Relaxed structures from a DFT study of Al at the (21-31) twin boundary in hcp Ru

They can include metastable forms and reference structures, such as a clean host or a free molecule. Learned potentials proposed many of the starting structures, and made any amorphous part.

A slab (AlRu167, net moment 2.2 μB), relaxed in r2SCAN with the first 24 atoms held:
168
Lattice="8.6692 6.1701 0 -6.474 6.1701 0 0 0 36.56" pbc="T T F"
Ru -3.426 5.297 16.71
Ru 1.621 5.297 16.71
Ru 6.669 5.297 16.71
Ru -2.357 2.965 16.772
Ru 2.691 2.965 16.772
Ru 1.265 9.135 16.772
Ru 0.242 3.263 17.549
Ru -1.184 9.433 17.549
Ru 3.864 9.433 17.549
Ru -5.107 6.9 17.895
Ru -0.059 6.9 17.895
Ru 4.989 6.9 17.895
Ru -2.416 6.271 18.692
Ru 2.632 6.271 18.692
Ru 7.679 6.271 18.692
Ru -1.924 2.556 19.03
Ru 3.123 2.556 19.03
Ru 1.697 8.726 19.03
Ru -0.541 4.71 19.712
Ru 4.506 4.71 19.712
Ru 3.08 10.88 19.712
Ru 0.541 2.297 19.809
Ru -0.885 8.467 19.809
Ru 4.162 8.467 19.809
Ru -0.649 5.934 6.5
Ru -5.609 5.973 6.5
Ru 4.499 5.993 6.488
Al 0.627 3.589 6.623
Ru -0.817 9.744 6.618
Ru 4.188 9.741 6.617
Ru -1.913 3.996 7.234
Ru 3.161 3.93 7.265
Ru 1.691 10.113 7.254
Ru -0.926 1.526 7.419
Ru -2.319 7.699 7.421
Ru 2.728 7.698 7.413
Ru 1.665 1.761 8.083
Ru 0.223 7.91 8.107
Ru 5.251 7.923 8.115
Ru -3.779 5.557 8.201
Ru 1.254 5.564 8.236
Ru 6.318 5.575 8.195
Ru 3.782 5.813 8.935
Ru 2.352 11.987 8.942
Ru -1.26 5.83 8.973
Ru -0.175 3.431 9.133
Ru -1.579 9.58 9.086
Ru 3.451 9.581 9.081
Ru -2.71 3.721 9.816
Ru 2.346 3.73 9.81
Ru 0.918 9.894 9.817
Ru -3.038 7.489 9.99
Ru 2.008 7.482 9.97
Ru 7.057 7.487 9.964
Ru 0.913 1.615 10.691
Ru -0.523 7.785 10.699
Ru 4.532 7.786 10.704
Ru -4.491 5.388 10.824
Ru 0.561 5.382 10.832
Ru 5.601 5.382 10.832
Ru -1.966 5.671 11.564
Ru 3.079 5.67 11.559
Ru 1.655 11.843 11.555
Ru -0.889 3.257 11.694
Ru 4.158 3.263 11.703
Ru 2.729 9.43 11.705
Ru -3.418 3.568 12.4
Ru 1.632 3.565 12.404
Ru 0.202 9.739 12.402
Ru -3.766 7.313 12.571
Ru 1.284 7.32 12.574
Ru 6.329 7.316 12.573
Ru 0.183 1.431 13.313
Ru -1.244 7.601 13.315
Ru 3.804 7.599 13.315
Ru -5.233 5.205 13.444
Ru -0.184 5.206 13.449
Ru 4.863 5.206 13.444
Ru -2.701 5.504 14.169
Ru 2.348 5.505 14.168
Ru 7.396 5.503 14.168
Ru -1.616 3.085 14.277
Ru 3.431 3.085 14.283
Ru 2.005 9.254 14.28
Ru 0.882 3.381 14.97
Ru -0.544 9.553 14.972
Ru 4.504 9.553 14.97
Ru -4.457 7.173 15.224
Ru 0.591 7.173 15.222
Ru 5.639 7.174 15.22
Ru -0.497 1.286 15.952
Ru -0.885 5.068 16.049
Ru 4.163 5.07 16.049
Ru -1.923 7.455 15.957
Ru 3.125 7.455 15.956
Ru 2.737 11.24 16.049
Ru -3.024 4.407 20.518
Ru 2.024 4.407 20.519
Ru 0.597 10.577 20.518
Ru -4.125 6.785 20.627
Ru 0.923 6.786 20.627
Ru 5.971 6.786 20.627
Ru -0.169 0.356 21.378
Ru -1.595 6.526 21.378
Ru 3.452 6.526 21.377
Ru -1.253 2.749 21.593
Ru 3.794 2.749 21.593
Ru 2.368 8.919 21.593
Ru 1.266 2.454 22.278
Ru -0.16 8.624 22.278
Ru 4.888 8.624 22.278
Ru -4.869 4.862 22.37
Ru 0.179 4.862 22.371
Ru 5.226 4.862 22.371
Ru -2.346 4.566 23.111
Ru 2.702 4.566 23.112
Ru 1.276 10.736 23.112
Ru -3.411 6.968 23.261
Ru 1.636 6.968 23.261
Ru 6.684 6.968 23.261
Ru 0.539 0.504 23.981
Ru -0.888 6.674 23.981
Ru 4.16 6.674 23.982
Ru -0.538 2.925 24.153
Ru -1.964 9.095 24.152
Ru 3.083 9.095 24.153
Ru 1.99 2.623 24.861
Ru 0.564 8.793 24.861
Ru 5.611 8.793 24.86
Ru -4.138 5.031 24.992
Ru 0.91 5.031 24.992
Ru 5.958 5.031 24.991
Ru -1.613 4.742 25.731
Ru 3.435 4.742 25.731
Ru 2.008 10.912 25.731
Ru -2.683 7.146 25.862
Ru 2.366 7.146 25.863
Ru 7.413 7.145 25.861
Ru -5.206 6.844 26.584
Ru -0.158 6.845 26.582
Ru 4.89 6.846 26.582
Ru 0.179 3.086 26.747
Ru -1.249 9.256 26.748
Ru 3.8 9.256 26.748
Ru -2.333 2.771 27.479
Ru 2.714 2.773 27.479
Ru 1.287 8.943 27.479
Ru -3.43 5.179 27.616
Ru 1.618 5.178 27.616
Ru 6.666 5.179 27.615
Ru -0.522 1.111 28.449
Ru -0.902 4.924 28.359
Ru 4.144 4.926 28.36
Ru -1.949 7.282 28.445
Ru 3.101 7.285 28.448
Ru 2.72 11.092 28.361
Ru -4.49 7.056 29.14
Ru 0.555 7.056 29.137
Ru 5.611 7.058 29.143
Ru 0.953 3.303 29.304
Ru -0.474 9.473 29.302
Ru 4.575 9.469 29.301
Ru -1.59 2.937 29.938
Ru 3.455 2.931 29.943
Ru 2.02 9.097 29.944
Ru -2.723 5.345 30.065
Ru 2.32 5.347 30.066
Ru 7.369 5.344 30.064

A slab (AlRu167, net moment 2.6 μB), relaxed in r2SCAN with the first 24 atoms held:
168
Lattice="8.6692 6.1701 0 -6.474 6.1701 0 0 0 36.56" pbc="T T F"
Ru -3.426 5.297 16.71
Ru 1.621 5.297 16.71
Ru 6.669 5.297 16.71
Ru -2.357 2.965 16.772
Ru 2.691 2.965 16.772
Ru 1.265 9.135 16.772
Ru 0.242 3.263 17.549
Ru -1.184 9.433 17.549
Ru 3.864 9.433 17.549
Ru -5.107 6.9 17.895
Ru -0.059 6.9 17.895
Ru 4.989 6.9 17.895
Ru -2.416 6.271 18.692
Ru 2.632 6.271 18.692
Ru 7.679 6.271 18.692
Ru -1.924 2.556 19.03
Ru 3.123 2.556 19.03
Ru 1.697 8.726 19.03
Ru -0.541 4.71 19.712
Ru 4.506 4.71 19.712
Ru 3.08 10.88 19.712
Ru 0.541 2.297 19.809
Ru -0.885 8.467 19.809
Ru 4.162 8.467 19.809
Ru -5.608 5.984 6.496
Ru -0.558 5.985 6.495
Ru 4.486 5.988 6.495
Ru 0.58 3.578 6.623
Ru -0.849 9.741 6.618
Ru 4.19 9.738 6.617
Ru -1.927 3.941 7.257
Ru 3.121 3.945 7.255
Ru 1.693 10.115 7.256
Ru -0.892 1.53 7.419
Ru -2.324 7.699 7.423
Ru 2.721 7.699 7.425
Ru 1.644 1.749 8.11
Ru 0.218 7.921 8.115
Ru 5.267 7.924 8.111
Ru -3.783 5.563 8.197
Ru 1.264 5.565 8.199
Ru 6.31 5.567 8.197
Ru -1.262 5.819 8.943
Ru 3.785 5.819 8.944
Ru 2.359 11.99 8.944
Ru -0.165 3.41 9.082
Ru -1.592 9.583 9.082
Ru 3.455 9.583 9.081
Ru -2.701 3.725 9.814
Ru 2.347 3.725 9.815
Ru 0.919 9.895 9.814
Ru -3.04 7.486 9.977
Ru 2.008 7.487 9.979
Ru 7.056 7.487 9.978
Ru 0.909 1.616 10.703
Ru -0.517 7.786 10.702
Ru 4.531 7.787 10.702
Ru -4.492 5.385 10.829
Ru 0.557 5.386 10.828
Ru 5.604 5.386 10.828
Ru -1.967 5.671 11.559
Ru 3.081 5.671 11.559
Ru 1.655 11.841 11.559
Ru -0.89 3.261 11.706
Ru 4.158 3.26 11.706
Ru 2.732 9.431 11.706
Ru -3.419 3.568 12.402
Ru 1.629 3.568 12.402
Ru 0.202 9.739 12.402
Ru -3.765 7.316 12.572
Ru 1.282 7.316 12.572
Ru 6.33 7.316 12.571
Ru 0.184 1.429 13.315
Ru -1.242 7.599 13.315
Ru 3.806 7.599 13.315
Ru -5.232 5.205 13.444
Ru -0.184 5.205 13.444
Ru 4.863 5.206 13.444
Ru -2.7 5.504 14.168
Ru 2.348 5.505 14.168
Ru 7.395 5.505 14.167
Ru -1.617 3.084 14.281
Ru 3.431 3.084 14.281
Ru 2.005 9.254 14.281
Ru 0.881 3.382 14.972
Ru -0.545 9.553 14.972
Ru 4.503 9.553 14.972
Ru -4.456 7.173 15.223
Ru 0.592 7.173 15.223
Ru 5.639 7.173 15.223
Ru -0.496 1.285 15.957
Ru -0.884 5.069 16.048
Ru 4.163 5.07 16.049
Ru -1.922 7.455 15.956
Ru 3.125 7.455 15.956
Ru 2.737 11.24 16.049
Ru -3.023 4.407 20.519
Ru 2.024 4.406 20.522
Ru 0.597 10.577 20.518
Ru -4.125 6.786 20.628
Ru 0.923 6.786 20.632
Ru 5.971 6.786 20.627
Ru -0.169 0.355 21.378
Ru -1.595 6.525 21.38
Ru 3.454 6.526 21.378
Ru -1.253 2.75 21.595
Ru 3.794 2.748 21.594
Ru 2.368 8.919 21.593
Ru 1.266 2.455 22.279
Ru -0.158 8.625 22.279
Ru 4.888 8.623 22.276
Ru -4.869 4.86 22.372
Ru 0.179 4.861 22.377
Ru 5.226 4.862 22.37
Ru -2.346 4.567 23.114
Ru 2.701 4.568 23.109
Ru 1.277 10.736 23.109
Ru -3.411 6.969 23.261
Ru 1.637 6.968 23.26
Ru 6.684 6.968 23.261
Ru 0.539 0.503 23.981
Ru -0.886 6.674 23.981
Ru 4.158 6.674 23.983
Ru -0.542 2.926 24.148
Ru 3.085 9.099 24.149
Ru -1.962 9.096 24.152
Ru 1.989 2.625 24.861
Ru 0.569 8.788 24.862
Ru 5.61 8.794 24.861
Ru -4.14 5.029 24.992
Ru 0.915 5.035 25.004
Ru 5.961 5.029 24.991
Ru -1.618 4.744 25.731
Ru 3.439 4.738 25.734
Ru 2.013 10.907 25.731
Ru 2.372 7.136 25.887
Ru 7.411 7.141 25.86
Ru -2.685 7.15 25.865
Ru -5.202 6.849 26.581
Ru 4.895 6.844 26.579
Ru -0.17 6.853 26.596
Ru -1.248 9.248 26.745
Ru 0.176 3.091 26.751
Ru 3.796 9.246 26.754
Ru -2.337 2.777 27.476
Ru 2.708 2.775 27.473
Ru 1.279 8.945 27.488
Ru -3.429 5.178 27.617
Ru 1.599 5.17 27.565
Ru 6.677 5.182 27.606
Ru -0.908 4.924 28.349
Ru 4.173 4.913 28.344
Ru -0.513 1.12 28.447
Ru -1.959 7.283 28.448
Ru 2.712 11.096 28.355
Ru 3.109 7.289 28.463
Ru -4.48 7.045 29.145
Ru 5.61 7.062 29.127
Ru 0.539 7.073 29.153
Ru 0.904 3.237 29.3
Ru -0.49 9.496 29.309
Ru 4.574 9.471 29.302
Ru 3.452 2.94 29.928
Ru 2.014 9.132 29.937
Ru -1.616 2.914 29.954
Al 2.256 5.322 30.049
Ru -2.721 5.346 30.067
Ru 7.367 5.364 30.067
